Relaxed structures: P63mc KSnAs(10-10) on Pm-3m BaSnO3(100)

1 cell of KSnAs(10-10) on 3 of BaSnO3(100), with [1-210] along [010]; the film is strained by +0.1% and −2.5% in the plane and +1.2% along its normal. The learned potential PET-MAD placed the film on the substrate, for up to three pairs of terminations. DFT then relaxed up to 6 Å on each side of the interface, with the rest of the substrate held and the rest of the film rigid, and the same atoms of each slab alone.

The interface (14 As, 15 Ba, 14 K, 45 O and 29 Sn atoms), relaxed in r2SCAN+rVV10:
117
Lattice="4.1233 0 0 0 12.3698 0 0 0 57.6" pbc="T T F"
O 2.059 2.06 6.832
O 2.059 6.183 6.832
O 2.059 10.307 6.832
Ba 0.001 -0.001 6.956
Ba 0.001 4.122 6.956
Ba 0.001 8.245 6.956
O 0 2.06 8.892
Sn 2.061 2.059 8.871
O 2.062 4.122 8.893
O 0 6.183 8.892
Sn 2.061 6.183 8.871
O 2.062 8.245 8.893
O 0 10.306 8.892
Sn 2.061 10.306 8.871
O 2.062 12.368 8.893
O 2.061 2.062 10.942
O 2.061 6.185 10.942
O 2.061 10.309 10.942
Ba 4.121 4.12 10.971
Ba 4.121 8.244 10.971
Ba 4.121 12.367 10.971
O 2.062 0 13.005
O 0 2.062 13.005
Sn 2.062 2.062 13.005
O 2.062 4.123 13.005
O 0 6.185 13.005
Sn 2.062 6.185 13.005
O 2.062 8.246 13.005
O 0 10.308 13.005
Sn 2.062 10.308 13.005
Ba 0 0 15.067
O 2.062 2.062 15.067
Ba 0 4.123 15.067
O 2.062 6.185 15.067
Ba 0 8.246 15.067
O 2.062 10.308 15.067
O 2.062 0 17.128
O 0 2.062 17.128
Sn 2.062 2.062 17.128
O 2.062 4.123 17.128
O 0 6.185 17.128
Sn 2.062 6.185 17.128
O 2.062 8.246 17.128
O 0 10.308 17.128
Sn 2.062 10.308 17.128
Ba 0 0 19.19
O 2.062 2.062 19.19
Ba 0 4.123 19.19
O 2.062 6.185 19.19
Ba 0 8.246 19.19
O 2.062 10.308 19.19
Sn 2.06 2.052 21.213
O 4.121 2.068 21.214
O 2.059 12.355 21.235
O 2.065 4.136 21.258
O 0.011 6.199 21.274
Sn 2.072 6.2 21.264
O 2.065 8.254 21.281
Sn 2.059 10.308 21.276
O 4.12 10.288 21.287
O 2.05 2.014 23.225
Ba 0.009 4.13 23.257
Ba 4.111 12.315 23.33
O 2.104 6.214 23.352
Ba 0.012 8.311 23.362
O 2.048 10.337 23.385
O 4.101 2.034 25.236
Sn 2.041 2.078 25.213
O 2.052 4.085 25.252
Sn 2.135 6.173 25.408
O 2.081 8.227 25.426
O 4.099 10.332 25.432
O 2.026 0.069 25.495
O 0.072 5.967 25.536
Sn 2.038 10.34 25.538
K 4.01 0.31 27.27
Sn 0.208 4.382 27.271
K 0.047 8.22 27.257
As 2.21 5.929 28.292
As 1.806 10.679 28.626
Sn 2.643 3.766 29.994
Sn 3.699 9.618 30.139
K 0.796 0.832 30.947
As 0.625 4.921 31.291
K 2.851 7.105 32.418
As 2.852 11.073 32.421
Sn 0.789 3.599 33.606
Sn 0.79 9.784 33.629
K 2.853 0.919 34.82
As 2.851 4.887 34.815
K 0.79 7.105 36.028
As 0.791 11.073 36.031
Sn 2.85 3.599 37.216
Sn 2.851 9.784 37.24
K 0.791 0.919 38.43
As 0.789 4.887 38.425
K 2.851 7.105 39.638
As 2.852 11.073 39.641
Sn 0.789 3.599 40.826
Sn 0.79 9.784 40.85
K 2.853 0.919 42.04
As 2.851 4.887 42.035
K 0.79 7.105 43.248
As 0.791 11.073 43.251
Sn 2.85 3.599 44.437
Sn 2.851 9.784 44.46
As 0.789 4.887 45.646
K 0.791 0.919 45.651
As 2.856 11.076 46.862
K 2.853 6.975 47.008
Sn 0.781 3.567 48.025
Sn 0.796 9.739 48.064
As 2.842 4.614 49.343
K 2.835 1.173 49.594
As 0.766 11.126 50.459
K 0.778 6.537 50.752
Sn 2.825 9.488 50.818

The strained slab of P63mc KSnAs(10-10) alone (14 As, 14 K and 14 Sn atoms), relaxed in r2SCAN+rVV10:
42
Lattice="4.1233 0 0 0 12.3698 0 0 0 38.4" pbc="T T F"
K 2.937 0.341 7.432
Sn 0.873 3.309 7.371
As 2.936 4.96 7.759
K 0.873 7.319 8.698
As 0.876 10.782 8.855
Sn 2.94 3.585 10.173
Sn 2.937 9.781 10.204
K 0.881 0.813 11.171
As 0.878 4.95 11.351
K 2.942 7.149 12.575
As 2.943 11.117 12.577
Sn 0.88 3.643 13.763
Sn 0.881 9.828 13.786
K 2.944 0.963 14.977
As 2.942 4.931 14.972
K 0.881 7.149 16.185
As 0.882 11.117 16.188
Sn 2.942 3.643 17.373
Sn 2.942 9.828 17.396
K 0.882 0.963 18.587
As 0.88 4.931 18.582
K 2.942 7.149 19.795
As 2.943 11.117 19.798
Sn 0.88 3.643 20.983
Sn 0.881 9.828 21.006
K 2.944 0.963 22.197
As 2.942 4.931 22.192
K 0.881 7.149 23.405
As 0.882 11.117 23.408
Sn 2.942 3.643 24.593
Sn 2.942 9.828 24.616
K 0.882 0.963 25.807
As 0.88 4.931 25.802
As 2.947 11.12 27.019
K 2.945 7.019 27.165
Sn 0.872 3.611 28.181
Sn 0.887 9.783 28.221
As 2.933 4.658 29.499
K 2.926 1.217 29.751
As 0.858 11.17 30.615
K 0.87 6.581 30.908
Sn 2.916 9.532 30.974

The interface (14 As, 15 Ba, 14 K, 45 O and 29 Sn atoms), relaxed in r2SCAN+rVV10:
117
Lattice="4.1233 0 0 0 12.3698 0 0 0 57.6" pbc="T T F"
Sn 2.06 2.06 6.607
O 4.122 2.059 6.589
O 2.064 4.122 6.589
Sn 2.06 6.184 6.607
O 4.122 6.182 6.589
O 2.064 8.245 6.589
Sn 2.06 10.307 6.607
O 4.122 10.306 6.589
O 2.064 12.368 6.589
O 2.062 2.061 8.633
Ba 4.122 4.12 8.58
O 2.062 6.184 8.633
Ba 4.122 8.243 8.58
O 2.062 10.307 8.633
Ba 4.122 12.366 8.58
O 0.001 2.061 10.689
Sn 2.062 2.06 10.695
O 2.064 4.122 10.69
O 0.001 6.185 10.689
Sn 2.062 6.183 10.695
O 2.064 8.245 10.69
O 0.001 10.308 10.689
Sn 2.062 10.306 10.695
O 2.064 12.368 10.69
Ba 0 0 12.75
O 2.062 2.062 12.75
Ba 0 4.123 12.75
O 2.062 6.185 12.75
Ba 0 8.246 12.75
O 2.062 10.308 12.75
O 2.062 0 14.812
O 0 2.062 14.812
Sn 2.062 2.062 14.812
O 2.062 4.123 14.812
O 0 6.185 14.812
Sn 2.062 6.185 14.812
O 2.062 8.246 14.812
O 0 10.308 14.812
Sn 2.062 10.308 14.812
Ba 0 0 16.873
O 2.062 2.062 16.873
Ba 0 4.123 16.873
O 2.062 6.185 16.873
Ba 0 8.246 16.873
O 2.062 10.308 16.873
O 2.062 0 18.935
O 0 2.062 18.935
Sn 2.062 2.062 18.935
O 2.062 4.123 18.935
O 0 6.185 18.935
Sn 2.062 6.185 18.935
O 2.062 8.246 18.935
O 0 10.308 18.935
Sn 2.062 10.308 18.935
Ba 0 4.108 20.941
O 2.061 2.055 20.998
O 2.063 6.189 20.99
Ba 0.001 8.27 20.957
O 2.062 10.307 21.011
Ba 0 12.354 20.98
O 4.122 2.054 23.021
O 2.063 4.141 23.027
Sn 2.064 6.19 23.032
O 2.063 8.23 23.04
Sn 2.061 2.031 23.056
O 0.002 6.169 23.087
O 0.001 10.313 23.064
Sn 2.062 10.314 23.096
O 2.062 12.357 23.093
Ba 0.001 4.029 24.87
Ba 0.003 8.286 24.97
O 2.059 2.112 25.079
O 2.068 6.24 25.132
O 2.064 10.259 25.144
Ba 4.114 12.363 25.145
Sn 2.079 5.714 27.209
K 0.058 2.772 28.113
As 0.02 7.197 28.107
K 2.086 9.75 28.239
As 2.116 0.563 28.875
Sn 0.05 11.799 30.226
Sn 0.033 5.675 30.387
K 2.101 2.834 31.386
As 2.096 7.02 31.469
As 0.04 0.766 32.642
K 0.039 9.168 32.639
Sn 2.1 5.661 33.828
Sn 2.1 11.847 33.851
K 0.041 2.982 35.042
As 0.038 6.95 35.037
K 2.1 9.168 36.25
As 2.101 0.766 36.252
Sn 0.038 5.661 37.438
Sn 0.039 11.847 37.461
As 2.1 6.95 38.647
K 2.102 2.982 38.652
As 0.04 0.766 39.863
K 0.039 9.168 39.86
Sn 2.1 5.661 41.048
Sn 2.1 11.847 41.071
K 0.041 2.982 42.262
As 0.038 6.95 42.257
As 2.101 0.766 43.473
K 2.1 9.168 43.47
Sn 0.038 5.661 44.658
Sn 0.039 11.847 44.681
K 2.102 2.982 45.872
As 2.1 6.95 45.867
As 0.043 0.768 47.084
K 0.041 9.037 47.23
Sn 2.091 5.63 48.246
Sn 2.107 11.802 48.286
As 0.03 6.677 49.564
K 0.022 3.235 49.816
As 2.077 0.818 50.68
K 2.089 8.6 50.973
Sn 0.013 11.55 51.039
